Relaxed surfaces of CeNiSi2 (Cmcm)

Miller indices refer to the conventional cell with roughly a = 4.1 Å, b = 16.3 Å, c = 4.0 Å. A slab's termination, or an adsorbate's site, needn't be the most stable one. Unless it was free, the lattice is the bulk crystal's, which may come from another functional.

A (010) slab (8 Ce, 8 Ni and 16 Si atoms), relaxed in r2SCAN with the first 16 atoms held:
32
Lattice="5.7779 0 0 0.1012 5.7774 0 0 0 30.6737" pbc="T T F"
Ni 5.102 0.762 6.578
Ni 2.264 3.651 6.578
Si 0.795 2.206 7.556
Si 3.683 2.206 7.572
Si 0.844 5.095 7.572
Si 3.734 5.094 7.556
Ni 2.214 0.761 8.81
Ni 5.153 3.65 8.81
Ce 5.102 0.762 9.946
Ce 2.263 3.65 9.946
Si 2.211 0.759 11.077
Si 5.15 3.648 11.077
Si 0.795 2.209 12.395
Si 3.734 5.098 12.395
Ce 3.689 2.215 13.477
Ce 0.85 5.104 13.477
Ni 0.8 2.214 14.706
Ni 3.739 5.103 14.706
Si 2.22 0.772 15.822
Si 5.108 0.769 15.807
Si 2.27 3.658 15.807
Si 5.16 3.66 15.822
Ni 3.69 2.215 16.94
Ni 0.852 5.104 16.94
Ce 0.8 2.216 18.139
Ce 3.74 5.105 18.139
Si 3.691 2.215 19.239
Si 0.852 5.104 19.239
Si 5.11 0.771 20.598
Si 2.271 3.659 20.598
Ce 2.221 0.77 21.472
Ce 5.16 3.659 21.472

A (010) slab with CH3 added as an adsorbate (1 C, 16 Ce, 3 H, 16 Ni and 32 Si atoms), relaxed in r2SCAN with the first 32 atoms held:
68
Lattice="-5.6768 5.7774 0 -5.8791 -5.7774 0 0 0 30.6737" pbc="T T F"
Ni -6.555 -5.015 6.578
Ni -9.393 -2.127 6.578
Ni -3.615 -2.127 6.578
Ni -6.454 0.762 6.578
Si -7.974 -3.571 7.572
Si -5.084 -3.572 7.556
Si -10.813 -0.683 7.572
Si -7.923 -0.683 7.556
Si -5.035 -0.683 7.572
Si -2.145 -0.683 7.556
Si -7.873 2.206 7.572
Si -4.983 2.206 7.556
Ni -6.504 -2.128 8.81
Ni -9.342 0.761 8.81
Ni -3.564 0.761 8.81
Ni -6.403 3.65 8.81
Ce -6.555 -5.016 9.946
Ce -9.394 -2.127 9.946
Ce -3.616 -2.127 9.946
Ce -6.454 0.762 9.946
Si -6.507 -2.13 11.077
Si -9.345 0.759 11.077
Si -3.567 0.759 11.077
Si -6.406 3.648 11.077
Si -5.084 -3.568 12.395
Si -7.923 -0.68 12.395
Si -2.145 -0.68 12.395
Si -4.983 2.209 12.395
Ce -7.969 -3.563 13.477
Ce -10.807 -0.674 13.477
Ce -5.029 -0.674 13.477
Ce -7.867 2.215 13.477
Ni -5.081 -3.563 14.694
Ni -7.921 -0.678 14.698
Ni -2.139 -0.676 14.694
Ni -4.981 2.217 14.699
Si -6.552 -5.004 15.797
Si -9.388 -2.122 15.804
Si -6.498 -2.119 15.812
Si -3.61 -2.119 15.798
Si -9.336 0.774 15.81
Si -6.452 0.769 15.796
Si -3.555 0.771 15.815
Si -6.401 3.661 15.821
Ni -7.961 -3.564 16.931
Ni -10.807 -0.665 16.926
Ni -5.031 -0.675 16.926
Ni -7.872 2.212 16.93
Ce -5.076 -3.557 18.149
Ce -7.922 -0.679 18.143
Ce -2.139 -0.672 18.14
Ce -4.98 2.213 18.121
Si -7.949 -3.558 19.234
Si -10.8 -0.651 19.23
Si -5.033 -0.692 19.23
Si -7.888 2.21 19.232
Si -9.42 -2.149 20.541
Si -6.419 0.799 20.538
Si -6.526 -4.987 20.629
Si -3.635 -2.143 20.631
Ce -3.551 0.761 21.441
Ce -6.404 3.665 21.442
Ce -6.611 -2.004 21.592
Ce -9.227 0.656 21.578
C -7.86 -0.755 23.569
H -8.1 -1.776 23.919
H -6.842 -0.524 23.935
H -8.506 -0.113 24.193

A (010) slab with CH3 added as an adsorbate (1 C, 16 Ce, 3 H, 16 Ni and 32 Si atoms, net moment 0.6 μB), relaxed in r2SCAN with the first 32 atoms held:
68
Lattice="-5.6768 5.7774 0 -5.8791 -5.7774 0 0 0 30.6737" pbc="T T F"
Ce -6.497 -2.118 6.707
Ce -9.335 0.77 6.707
Ce -3.557 0.77 6.707
Ce -6.395 3.659 6.707
Si -6.548 -5.007 7.58
Si -9.386 -2.118 7.58
Si -3.608 -2.118 7.58
Si -6.447 0.771 7.58
Si -7.966 -3.562 8.94
Si -10.804 -0.673 8.94
Si -5.027 -0.673 8.94
Si -7.865 2.215 8.94
Ce -5.078 -3.561 10.038
Ce -7.917 -0.673 10.038
Ce -2.139 -0.673 10.038
Ce -4.977 2.216 10.038
Ni -7.966 -3.56 11.242
Ni -10.804 -0.672 11.242
Ni -5.026 -0.672 11.242
Ni -7.865 2.217 11.242
Si -6.549 -5.007 12.367
Si -9.388 -2.118 12.367
Si -6.495 -2.116 12.352
Si -3.61 -2.118 12.367
Si -9.334 0.773 12.352
Si -6.448 0.771 12.367
Si -3.556 0.773 12.352
Si -6.394 3.662 12.352
Ni -5.079 -3.562 13.477
Ni -7.917 -0.674 13.477
Ni -2.139 -0.674 13.477
Ni -4.978 2.215 13.477
Ce -7.969 -3.562 14.697
Ce -10.808 -0.678 14.69
Ce -5.026 -0.671 14.692
Ce -7.862 2.219 14.701
Si -5.08 -3.562 15.768
Si -7.919 -0.679 15.767
Si -2.142 -0.68 15.788
Si -4.981 2.214 15.793
Si -6.507 -2.129 17.081
Si -9.352 0.757 17.08
Si -3.552 0.767 17.132
Si -6.395 3.67 17.134
Ce -6.537 -4.995 18.241
Ce -9.394 -2.124 18.207
Ce -3.613 -2.123 18.212
Ce -6.452 0.765 18.218
Ni -6.524 -2.118 19.33
Ni -9.335 0.743 19.333
Ni -3.566 0.745 19.427
Ni -6.419 3.653 19.425
Si -7.974 -3.519 20.582
Si -5.015 -3.502 20.568
Si -10.76 -0.682 20.582
Si -7.928 -0.686 20.629
Si -5.091 -0.725 20.574
Si -2.123 -0.66 20.618
Si -7.913 2.154 20.571
Si -4.972 2.217 20.64
Ni -6.451 -4.913 21.526
Ni -9.39 -2.124 21.626
Ni -3.598 -2.111 21.598
Ni -6.45 0.766 21.589
C -2.249 -0.775 22.632
H -1.284 -1.082 23.041
H -2.565 0.188 23.036
H -2.967 -1.503 23.138
